Relaxed structures: Fm-3m Al(100) on Pa-3 RuS2(100)

4 cells of Al(100) on 1 of RuS2(100), with [01-1] along [010]; the film is strained by −0.1% and −0.1% in the plane and +0.3% along its normal. The learned potential PET-MAD placed the film on the substrate, for up to three pairs of terminations. DFT then relaxed up to 6 Å on each side of the interface, with the rest of the substrate held and the rest of the film rigid, and the same atoms of each slab alone.

The interface (Al24Ru16S32), relaxed in r2SCAN+rVV10:
72
Lattice="5.6178 0 0 0 5.6178 0 0 0 46.08" pbc="T T F"
S 4.988 0.564 6.602
S 3.441 3.375 6.606
Ru 5.586 2.696 7.303
Ru 2.845 5.503 7.305
S 2.179 2.099 7.809
S 0.631 4.908 7.81
S 4.995 2.156 9.373
S 3.435 4.965 9.377
Ru 2.824 2.804 10.017
Ru 5.607 5.613 10.016
S 2.17 0.631 10.658
S 0.641 3.44 10.656
S 4.989 0.629 12.2
S 3.438 3.438 12.2
Ru 2.809 0 12.829
Ru 0 2.809 12.829
S 2.18 2.18 13.457
S 0.629 4.989 13.457
S 4.989 2.18 15.009
S 3.438 4.989 15.009
Ru 0 0 15.638
Ru 2.809 2.809 15.638
S 2.18 0.629 16.266
S 0.629 3.438 16.266
S 4.989 0.629 17.818
S 3.438 3.438 17.818
Ru 2.809 0 18.447
Ru 0 2.809 18.447
S 2.18 2.18 19.075
S 0.629 4.989 19.075
S 4.989 2.18 20.627
S 3.438 4.989 20.627
Ru 0 0 21.255
Ru 2.809 2.809 21.255
S 2.18 0.629 21.884
S 0.629 3.438 21.884
S 5.002 0.636 23.432
S 3.448 3.431 23.423
Ru 2.817 0.006 24.032
Ru 0.009 2.801 24.083
S 2.182 2.16 24.711
S 0.662 4.994 24.689
S 3.547 4.905 26.099
S 4.967 2.155 26.296
Ru 2.834 2.864 26.943
Ru 5.607 5.609 26.938
S 0.7 3.522 27.46
S 1.986 0.887 27.967
Al 3.609 4.976 28.393
Al 0.157 0.417 29.504
Al 2.835 2.727 29.501
Al 5.599 3.119 29.641
Al 4.153 4.546 31.341
Al 1.465 4.531 31.356
Al 4.207 1.624 31.453
Al 1.446 1.658 31.515
Al 5.616 3.106 33.377
Al 0.014 0.264 33.479
Al 2.822 0.273 33.49
Al 2.822 3.104 33.472
Al 1.415 1.688 35.482
Al 4.224 1.688 35.482
Al 1.415 4.497 35.482
Al 4.224 4.497 35.482
Al 0.009 0.282 37.498
Al 2.817 0.282 37.498
Al 0.009 3.091 37.498
Al 2.817 3.091 37.498
Al 1.413 1.685 39.529
Al 4.222 1.685 39.529
Al 1.413 4.494 39.529
Al 4.222 4.494 39.529

The strained slab of Fm-3m Al(100) alone (Al24), relaxed in r2SCAN+rVV10:
24
Lattice="5.6178 0 0 0 5.6178 0 0 0 24" pbc="T T F"
Al 0.048 0.292 6.857
Al 2.857 0.292 6.857
Al 0.048 3.1 6.857
Al 2.857 3.1 6.857
Al 1.453 1.696 8.884
Al 4.262 1.696 8.884
Al 1.453 4.505 8.884
Al 4.262 4.505 8.884
Al 0.049 0.292 10.95
Al 2.858 0.292 10.95
Al 0.049 3.101 10.95
Al 2.858 3.101 10.95
Al 1.453 1.696 13.011
Al 4.262 1.696 13.011
Al 1.453 4.505 13.011
Al 4.262 4.505 13.011
Al 0.047 0.29 15.027
Al 2.856 0.29 15.027
Al 0.047 3.099 15.027
Al 2.856 3.099 15.027
Al 1.452 1.693 17.059
Al 4.26 1.693 17.059
Al 1.452 4.502 17.059
Al 4.26 4.502 17.059
